Relaxed crystal structures

RuSe2 (Pa-3), relaxed in r2SCANh:
{"group": "Pa-3", "cell": {"a": 5.95}, "sites": [["Ru", "4a", 0, 0, 0], ["Se", "8c", 0.3815, 0.3815, 0.3815]]}

Ag8Se (Cmmm), relaxed in r2SCAN:
{"group": "Cmmm", "cell": {"a": 4.15, "b": 19.647, "c": 4.131}, "sites": [["Ag", "4i", 0, 0.1982, 0], ["Ag", "4i", 0, 0.4042, 0], ["Ag", "4j", 0, 0.0962, 0.5], ["Ag", "4j", 0, 0.3013, 0.5], ["Se", "2a", 0, 0, 0]]}

GeTe3 (Pmm2), relaxed in r2SCAN:
{"group": "Pmm2", "cell": {"a": 4.242, "b": 6.246, "c": 4.632}, "sites": [["Ge", "1a", 0, 0, 0], ["Te", "1b", 0, 0.5, 0.0443], ["Te", "1c", 0.5, 0, 0.5972], ["Te", "1d", 0.5, 0.5, 0.5525]]}
